Relaxed structures from a DFT study of an adlayer of SiH on Si-terminated Mo3Si(110)

They can include metastable forms and reference structures, such as a clean host or a free molecule. Learned potentials proposed many of the starting structures, and made any amorphous part.

A slab (H20Mo48Si44), relaxed in rev-vdW-DF2 with the first 32 atoms held:
112
Lattice="11.9807 0 0 -3.9936 11.2955 0 0 0 25" pbc="T T F"
Si 5.99 0 6
Si 9.984 1.412 6
Si 1.997 2.824 6
Si 5.99 4.236 6
Si -1.997 5.648 6
Si 1.997 7.06 6
Si 5.99 8.472 6
Si -1.997 9.884 6
Mo 0.499 0.706 6.865
Mo 3.494 0.706 6.865
Mo -0.499 3.53 6.865
Mo 8.486 3.53 6.865
Mo 4.493 6.354 6.865
Mo 7.488 6.354 6.865
Mo 0.499 9.178 6.865
Mo 3.494 9.178 6.865
Mo 7.987 0.706 7.729
Mo 5.99 2.118 7.729
Mo 3.994 3.53 7.729
Mo 1.997 4.942 7.729
Mo 0 6.354 7.729
Mo -1.997 7.766 7.729
Mo 7.987 9.178 7.729
Mo 5.99 10.589 7.729
Mo 1.498 2.118 8.594
Mo 10.483 2.118 8.594
Mo 6.489 4.942 8.594
Mo 9.485 4.942 8.594
Mo 2.496 7.766 8.594
Mo 5.491 7.766 8.594
Mo -1.498 10.589 8.594
Mo 1.498 10.589 8.594
Si 7.982 2.822 9.417
Si 0.005 4.239 9.42
Si 3.984 5.655 9.42
Si 7.992 7.057 9.398
Si 3.994 9.886 9.426
Si 7.992 11.274 9.43
Si 4.008 1.418 9.47
Si -0.01 8.486 9.464
Mo 9.447 0.603 10.312
Mo 6.545 0.792 10.328
Mo 2.569 3.609 10.315
Mo 1.408 6.293 10.347
Mo 6.554 9.25 10.319
Mo 5.429 3.487 10.371
Mo -1.443 6.426 10.357
Mo -2.537 9.094 10.356
Mo 1.983 0.71 11.082
Mo -0.031 2.086 11.062
Mo 9.982 3.535 11.075
Mo 7.978 4.937 11.093
Mo 5.986 6.35 11.067
Mo 3.981 7.783 11.054
Mo 1.993 9.17 11.121
Mo 0.033 10.609 11.286
Mo 8.341 7.614 12.126
Mo 7.633 2.322 12.21
Mo 0.416 4.769 12.226
Mo 3.638 5.18 12.2
Mo 4.479 10.44 12.27
Mo 7.588 10.698 12.427
Mo 4.316 2.145 12.465
Si 6.147 0.104 12.641
Si 9.989 1.421 12.596
Si 1.862 2.814 12.569
Si 2.005 7.079 12.635
Mo -0.474 7.74 12.618
Si 5.872 8.364 12.632
Si -2.009 9.875 12.695
Si 9.885 5.499 12.751
Si 6.084 4.416 12.852
Si -0.168 11.175 13.72
Si 6.131 2.017 14.15
H -1.565 10.379 14.221
Si 3.87 3.91 14.338
Si -0.121 5.916 14.319
Si -2.295 7.729 14.307
Si 7.643 8.893 14.254
Si 3.873 6.617 14.411
Si 5.854 10.797 14.44
Si 0.54 0.576 14.528
Si 8.83 2.591 14.489
Si 3.342 10.409 14.543
Si 2.636 1.716 14.58
Si 1.547 4.279 14.666
Si 9.031 4.844 14.906
Si 6.776 5.3 14.992
Si 0.314 8.202 15.136
H -2.835 9.045 15.136
Si 6.002 7.502 15.192
Si 1.195 10.283 15.379
Si 10.631 1.462 15.516
H 9.431 6.907 15.536
H 5.522 9.796 15.55
H 7.754 0.162 15.567
H 5.956 2.017 15.63
H -0.799 5.577 15.602
H 4.191 5.674 15.608
H 0.686 3.605 15.72
H 4.503 3.708 15.674
Si 1.908 6.559 15.735
H -3.116 10.975 15.723
H 8.139 2.121 15.761
H 3.085 1.809 16.023
H -0.723 8.112 16.24
H 6.367 4.609 16.267
H 9.516 4.882 16.332
H 5.645 7.819 16.622
H 1.078 10.863 16.758
H 10.443 1.596 17.008
H 1.928 6.245 17.206

A slab (H20Mo48Si44), relaxed in rev-vdW-DF2 with the first 32 atoms held:
112
Lattice="11.9807 0 0 -3.9936 11.2955 0 0 0 25" pbc="T T F"
Si 5.99 0 6
Si 9.984 1.412 6
Si 1.997 2.824 6
Si 5.99 4.236 6
Si -1.997 5.648 6
Si 1.997 7.06 6
Si 5.99 8.472 6
Si -1.997 9.884 6
Mo 0.499 0.706 6.865
Mo 3.494 0.706 6.865
Mo -0.499 3.53 6.865
Mo 8.486 3.53 6.865
Mo 4.493 6.354 6.865
Mo 7.488 6.354 6.865
Mo 0.499 9.178 6.865
Mo 3.494 9.178 6.865
Mo 7.987 0.706 7.729
Mo 5.99 2.118 7.729
Mo 3.994 3.53 7.729
Mo 1.997 4.942 7.729
Mo 0 6.354 7.729
Mo -1.997 7.766 7.729
Mo 7.987 9.178 7.729
Mo 5.99 10.589 7.729
Mo 1.498 2.118 8.594
Mo 10.483 2.118 8.594
Mo 6.489 4.942 8.594
Mo 9.485 4.942 8.594
Mo 2.496 7.766 8.594
Mo 5.491 7.766 8.594
Mo -1.498 10.589 8.594
Mo 1.498 10.589 8.594
Si 4.01 1.435 9.418
Si 0.005 4.242 9.409
Si 8.004 7.083 9.418
Si 3.998 9.89 9.409
Si 7.973 2.83 9.45
Si 4.004 5.637 9.45
Si -0.014 8.477 9.451
Si -3.983 11.285 9.45
Mo 9.421 0.615 10.327
Mo 6.54 0.793 10.307
Mo 2.561 3.607 10.307
Mo 1.434 6.263 10.328
Mo -1.447 6.441 10.307
Mo 6.555 9.255 10.307
Mo 5.459 3.484 10.434
Mo -2.528 9.132 10.434
Mo 0.014 2.127 11.047
Mo 9.987 3.546 11.047
Mo 4.008 7.775 11.047
Mo 2.001 9.194 11.047
Mo 2.007 0.719 11.111
Mo 7.996 4.955 11.111
Mo 6 6.367 11.111
Mo 0.009 10.603 11.111
Mo 4.389 1.972 12.169
Mo 8.383 7.619 12.168
Mo 0.424 4.835 12.257
Mo 4.417 10.483 12.258
Mo 7.578 2.246 12.405
Mo 3.585 5.07 12.405
Mo -0.409 7.894 12.405
Mo 7.579 10.718 12.406
Si 10.042 1.494 12.533
Si 2.055 7.142 12.533
Si 1.878 2.777 12.663
Si 9.979 5.52 12.663
Si 5.872 8.426 12.663
Si 1.993 11.169 12.663
Si 6.161 4.477 12.956
Si -1.826 10.124 12.956
Si 8.037 0.659 14.322
Si 5.843 1.896 14.262
Si 3.833 3.318 14.262
Si 1.935 4.97 14.32
Si 0.049 6.306 14.32
Si -2.144 7.542 14.261
Si 7.827 8.964 14.261
Si 5.931 10.621 14.322
Si 0.102 0.814 14.461
Si 8.723 3.19 14.459
Si 4.093 6.463 14.46
Si 0.734 8.838 14.459
Si 2.037 1.993 15.114
Si 9.186 5.408 15.114
Si 6.863 5.468 15.078
Si 6.031 7.638 15.112
Si -1.127 11.118 15.079
Si 1.197 11.056 15.111
Si 10.161 1.661 15.448
Si 2.171 7.309 15.448
H 6.067 2.515 15.61
H 4.346 3.735 15.609
H -1.921 8.161 15.609
H 8.336 9.379 15.611
H 7.551 0.321 15.703
H 7.851 3.084 15.718
H 1.777 4.405 15.703
H 4.285 5.604 15.718
H -0.435 5.967 15.701
H -0.141 8.735 15.716
H 5.772 10.048 15.702
H -3.7 11.252 15.718
H 6.431 4.859 16.382
H -1.555 10.508 16.383
H 1.597 2.414 16.493
H 9.73 5.134 16.492
H 5.594 8.058 16.491
H 1.741 10.782 16.489
H 10.033 1.482 16.938
H 2.044 7.128 16.937

A slab (H20Mo48Si44), relaxed in rev-vdW-DF2 with the first 32 atoms held:
112
Lattice="11.9807 0 0 -3.9936 11.2955 0 0 0 25" pbc="T T F"
Si 5.99 0 6
Si 9.984 1.412 6
Si 1.997 2.824 6
Si 5.99 4.236 6
Si -1.997 5.648 6
Si 1.997 7.06 6
Si 5.99 8.472 6
Si -1.997 9.884 6
Mo 0.499 0.706 6.865
Mo 3.494 0.706 6.865
Mo -0.499 3.53 6.865
Mo 8.486 3.53 6.865
Mo 4.493 6.354 6.865
Mo 7.488 6.354 6.865
Mo 0.499 9.178 6.865
Mo 3.494 9.178 6.865
Mo 7.987 0.706 7.729
Mo 5.99 2.118 7.729
Mo 3.994 3.53 7.729
Mo 1.997 4.942 7.729
Mo 0 6.354 7.729
Mo -1.997 7.766 7.729
Mo 7.987 9.178 7.729
Mo 5.99 10.589 7.729
Mo 1.498 2.118 8.594
Mo 10.483 2.118 8.594
Mo 6.489 4.942 8.594
Mo 9.485 4.942 8.594
Mo 2.496 7.766 8.594
Mo 5.491 7.766 8.594
Mo -1.498 10.589 8.594
Mo 1.498 10.589 8.594
Si 4 1.397 9.432
Si 0.007 4.222 9.432
Si 7.994 7.045 9.432
Si 4.001 9.869 9.432
Si 0 0.01 9.465
Si 7.987 2.833 9.465
Si 3.993 5.658 9.465
Si -0.001 8.481 9.465
Mo 9.43 0.633 10.329
Mo 6.568 0.763 10.293
Mo 5.436 3.458 10.329
Mo 2.574 3.587 10.293
Mo 1.443 6.28 10.329
Mo -1.42 6.41 10.293
Mo -2.551 9.105 10.33
Mo 6.568 9.234 10.293
Mo 2.017 0.667 11.106
Mo 10.004 3.491 11.105
Mo 6.01 6.315 11.106
Mo 2.017 9.139 11.105
Mo 0.024 2.113 11.168
Mo 8.01 4.936 11.17
Mo 4.018 7.761 11.168
Mo 0.023 10.584 11.17
Mo 4.383 1.99 12.249
Mo 0.389 4.813 12.249
Mo 8.377 7.638 12.25
Mo 4.383 10.462 12.249
Mo 7.677 2.246 12.467
Mo 3.681 5.071 12.47
Mo -0.311 7.893 12.469
Mo 7.675 10.718 12.471
Si 6.056 0.11 12.6
Si 2.064 2.934 12.6
Si -1.931 5.757 12.6
Si 6.057 8.582 12.6
Si 9.976 1.321 12.654
Si 5.979 4.143 12.656
Si 1.988 6.968 12.654
Si -2.007 9.791 12.656
Si 0.466 1.488 13.664
Si 8.45 4.311 13.665
Si 4.459 7.135 13.665
Si 0.464 9.959 13.665
Si 5.851 2.002 14.19
Si 1.853 4.825 14.193
Si -2.137 7.649 14.192
Si 5.847 10.472 14.194
Si 2.928 1.724 14.422
Si -1.066 4.552 14.424
Si 6.92 7.372 14.424
Si 2.929 10.201 14.424
Si 8.643 2.028 14.893
Si 4.643 4.852 14.898
Si 0.655 7.675 14.894
Si -3.343 10.5 14.898
Si 10.972 2.402 15.234
Si 6.974 5.222 15.235
Si 2.985 8.051 15.233
Si -1.012 10.87 15.234
H 8.484 0.68 15.531
H 4.469 3.513 15.545
H 0.496 6.328 15.533
H 8.466 9.159 15.543
H 2.783 2.601 15.627
H -1.213 5.431 15.627
H 6.777 8.248 15.628
H 2.779 11.082 15.625
H 5.82 1.754 15.662
H 1.827 4.559 15.662
H -2.167 7.397 15.663
H 5.82 10.207 15.663
H 0.104 0.108 15.999
H 8.091 2.92 16.001
H 4.096 5.757 15.999
H 0.104 8.567 16.002
H -0.591 2.447 16.678
H 7.396 5.265 16.679
H 3.403 8.094 16.678
H -0.591 10.914 16.678
